Relaxed structures from a DFT study of the reaction SiH3Cl(g) → SiH3* + Cl* (dissociative adsorption) at two neighbouring atoms of a step's edge (bare Si and bare Si) on otherwise H-covered Si(001)-2×1 with unrebonded SB steps

They can include metastable forms and reference structures, such as a clean host or a free molecule. Learned potentials proposed many of the starting structures, and made any amorphous part.

A slab (ClH101Si205, net moment 2 μB), relaxed in r2SCAN+rVV10 with the first 128 atoms held:
307
Lattice="15.3748 0 0 0 30.7495 0 0 0 25" pbc="T T F"
H 1.922 0.789 6
H 5.766 0.789 6
H 9.609 0.789 6
H 13.453 0.789 6
H 1.922 3.055 6
H 5.766 3.055 6
H 9.609 3.055 6
H 13.453 3.055 6
H 1.922 4.633 6
H 5.766 4.633 6
H 9.609 4.633 6
H 13.453 4.633 6
H 1.922 6.899 6
H 5.766 6.899 6
H 9.609 6.899 6
H 13.453 6.899 6
H 1.922 8.476 6
H 5.766 8.476 6
H 9.609 8.476 6
H 13.453 8.476 6
H 1.922 10.742 6
H 5.766 10.742 6
H 9.609 10.742 6
H 13.453 10.742 6
H 1.922 12.32 6
H 5.766 12.32 6
H 9.609 12.32 6
H 13.453 12.32 6
H 1.922 14.586 6
H 5.766 14.586 6
H 9.609 14.586 6
H 13.453 14.586 6
H 1.922 16.164 6
H 5.766 16.164 6
H 9.609 16.164 6
H 13.453 16.164 6
H 1.922 18.43 6
H 5.766 18.43 6
H 9.609 18.43 6
H 13.453 18.43 6
H 1.922 20.007 6
H 5.766 20.007 6
H 9.609 20.007 6
H 13.453 20.007 6
H 1.922 22.273 6
H 5.766 22.273 6
H 9.609 22.273 6
H 13.453 22.273 6
H 1.922 23.851 6
H 5.766 23.851 6
H 9.609 23.851 6
H 13.453 23.851 6
H 1.922 26.117 6
H 5.766 26.117 6
H 9.609 26.117 6
H 13.453 26.117 6
H 1.922 27.695 6
H 5.766 27.695 6
H 9.609 27.695 6
H 13.453 27.695 6
H 1.922 29.961 6
H 5.766 29.961 6
H 9.609 29.961 6
H 13.453 29.961 6
Si 1.922 1.922 6.968
Si 5.766 1.922 6.968
Si 9.609 1.922 6.968
Si 13.453 1.922 6.968
Si 1.922 5.766 6.968
Si 5.766 5.766 6.968
Si 9.609 5.766 6.968
Si 13.453 5.766 6.968
Si 1.922 9.609 6.968
Si 5.766 9.609 6.968
Si 9.609 9.609 6.968
Si 13.453 9.609 6.968
Si 1.922 13.453 6.968
Si 5.766 13.453 6.968
Si 9.609 13.453 6.968
Si 13.453 13.453 6.968
Si 1.922 17.297 6.968
Si 5.766 17.297 6.968
Si 9.609 17.297 6.968
Si 13.453 17.297 6.968
Si 1.922 21.14 6.968
Si 5.766 21.14 6.968
Si 9.609 21.14 6.968
Si 13.453 21.14 6.968
Si 1.922 24.984 6.968
Si 5.766 24.984 6.968
Si 9.609 24.984 6.968
Si 13.453 24.984 6.968
Si 1.922 28.828 6.968
Si 5.766 28.828 6.968
Si 9.609 28.828 6.968
Si 13.453 28.828 6.968
Si 0 1.922 8.327
Si 3.844 1.922 8.327
Si 7.687 1.922 8.327
Si 11.531 1.922 8.327
Si 0 5.766 8.327
Si 3.844 5.766 8.327
Si 7.687 5.766 8.327
Si 11.531 5.766 8.327
Si 0 9.609 8.327
Si 3.844 9.609 8.327
Si 7.687 9.609 8.327
Si 11.531 9.609 8.327
Si 0 13.453 8.327
Si 3.844 13.453 8.327
Si 7.687 13.453 8.327
Si 11.531 13.453 8.327
Si 0 17.297 8.327
Si 3.844 17.297 8.327
Si 7.687 17.297 8.327
Si 11.531 17.297 8.327
Si 0 21.14 8.327
Si 3.844 21.14 8.327
Si 7.687 21.14 8.327
Si 11.531 21.14 8.327
Si 0 24.984 8.327
Si 3.844 24.984 8.327
Si 7.687 24.984 8.327
Si 11.531 24.984 8.327
Si 0 28.828 8.327
Si 3.844 28.828 8.327
Si 7.687 28.828 8.327
Si 11.531 28.828 8.327
Si 0 0.002 9.624
Si 3.844 0.002 9.624
Si 7.687 0.002 9.624
Si 11.531 0.002 9.624
Si 0 7.686 9.625
Si 3.843 7.686 9.624
Si 7.687 7.686 9.625
Si 11.53 7.686 9.625
Si 0 3.844 9.746
Si 3.842 3.843 9.745
Si 7.688 3.843 9.745
Si 11.531 3.843 9.745
Si 3.861 11.513 9.715
Si 7.671 11.514 9.715
Si 11.546 11.513 9.715
Si 15.358 11.514 9.716
Si 3.862 15.373 9.684
Si 7.663 15.37 9.687
Si 11.557 15.372 9.683
Si 15.357 15.372 9.686
Si 3.878 19.218 9.683
Si 7.654 19.217 9.684
Si 11.564 19.217 9.684
Si 15.34 19.218 9.683
Si 3.864 23.065 9.686
Si 7.667 23.065 9.686
Si 11.551 23.065 9.686
Si 15.355 23.065 9.686
Si 3.861 26.923 9.714
Si 7.67 26.923 9.714
Si 11.548 26.923 9.714
Si 15.358 26.923 9.714
Si 1.922 0.021 10.932
Si 5.765 0.006 10.932
Si 9.609 0.02 10.932
Si 13.453 0.006 10.932
Si 1.922 7.667 10.933
Si 5.764 7.68 10.932
Si 9.609 7.667 10.934
Si 13.452 7.68 10.932
Si 1.923 15.327 10.995
Si 9.612 15.329 10.982
Si 1.922 19.217 10.954
Si 9.609 19.213 10.958
Si 1.922 23.109 10.995
Si 9.609 23.108 10.994
Si 5.764 3.841 11.149
Si 1.923 11.444 11.054
Si 9.608 11.441 11.054
Si 5.766 11.515 11.142
Si 13.452 11.515 11.14
Si 5.761 15.383 11.1
Si 13.455 15.385 11.101
Si 5.766 19.215 11.127
Si 13.452 19.215 11.127
Si 5.765 23.05 11.1
Si 13.453 23.05 11.1
Si 5.765 26.918 11.14
Si 13.453 26.919 11.14
Si 1.922 26.993 11.052
Si 9.609 26.993 11.052
Si 1.922 3.844 11.154
Si 9.61 3.842 11.152
Si 13.452 3.844 11.152
Si 1.926 13.384 12.337
Si 9.613 13.38 12.333
Si 1.922 17.286 12.269
Si 9.608 17.277 12.272
Si 1.922 21.149 12.268
Si 9.609 21.149 12.268
Si 1.922 25.054 12.334
Si 9.61 25.054 12.333
Si 1.922 1.831 12.416
Si 5.765 1.824 12.411
Si 9.609 1.83 12.416
Si 13.453 1.825 12.411
Si 1.922 5.856 12.417
Si 5.762 5.858 12.408
Si 9.611 5.854 12.415
Si 13.452 5.862 12.412
Si 1.923 9.487 12.401
Si 5.763 9.5 12.409
Si 9.606 9.488 12.404
Si 13.453 9.501 12.407
Si 1.922 28.949 12.399
Si 5.765 28.934 12.408
Si 9.609 28.949 12.399
Si 13.453 28.934 12.407
Si 5.759 13.474 12.5
Si 13.457 13.474 12.502
Si 5.766 17.289 12.525
Si 13.452 17.29 12.527
Si 5.765 21.141 12.522
Si 13.453 21.141 12.522
Si 5.766 24.955 12.495
Si 13.453 24.955 12.495
Si -0.001 1.21 13.629
Si 3.844 1.21 13.628
Si 7.686 1.21 13.628
Si 11.532 1.209 13.629
Si -0.001 6.477 13.629
Si 3.844 6.476 13.63
Si 7.685 6.468 13.623
Si 11.531 6.479 13.63
Si 0 8.888 13.624
Si 3.843 8.888 13.628
Si 7.683 8.876 13.621
Si 11.53 8.893 13.625
Si 0 29.548 13.624
Si 3.843 29.548 13.624
Si 7.688 29.548 13.623
Si 11.531 29.547 13.624
Si 7.761 13.542 13.721
Si 11.457 13.532 13.739
Si 0.076 13.479 13.773
Si 3.773 13.475 13.779
Si 0.112 17.296 13.763
Si 3.733 17.295 13.764
Si 7.798 17.301 13.765
Si 11.418 17.297 13.766
Si 0.111 21.138 13.761
Si 3.733 21.138 13.761
Si 7.798 21.145 13.76
Si 11.42 21.141 13.761
Si 0.071 24.956 13.769
Si 3.773 24.956 13.768
Si 7.759 24.961 13.767
Si 11.46 24.958 13.768
H 0.095 12.261 14.643
H 3.746 12.256 14.647
H 0.088 26.173 14.64
H 3.756 26.173 14.64
H 7.775 26.18 14.635
H 11.444 26.176 14.638
H 3.847 1.738 15.025
H 7.684 1.738 15.025
H 11.534 1.738 15.025
H 15.371 1.738 15.025
H 3.847 5.945 15.025
H 7.683 5.942 15.021
H 15.371 5.949 15.025
H 11.533 5.951 15.027
H 0.006 9.418 15.02
H 3.838 9.418 15.023
H 7.678 9.377 15.025
H 11.526 9.426 15.02
Si 0.718 15.387 15
Si 3.129 15.385 15.002
Si 8.399 15.389 15.007
Si 10.804 15.387 15.013
Si 0.719 19.218 14.98
Si 3.126 19.217 14.98
Si 8.405 19.227 14.979
Si 10.811 19.222 14.981
Si 0.716 23.049 14.996
Si 3.128 23.048 14.996
Si 8.404 23.055 14.996
Si 10.815 23.052 14.996
H 0.008 29.018 15.019
H 3.836 29.018 15.019
H 7.695 29.018 15.019
H 11.523 29.018 15.019
H 9.256 11.338 15.515
H 0.178 15.406 16.392
H 3.664 15.408 16.396
H 7.845 15.404 16.392
H 11.353 15.411 16.401
H 0.182 19.219 16.373
H 3.662 19.219 16.373
H 7.867 19.226 16.372
H 11.348 19.223 16.374
H 0.18 23.031 16.389
H 3.664 23.03 16.389
H 7.867 23.033 16.388
H 11.351 23.032 16.389
Cl 6.647 11.806 16.725
Si 8.704 11.714 16.834
H 9.208 13.046 17.236
H 9.052 10.7 17.852
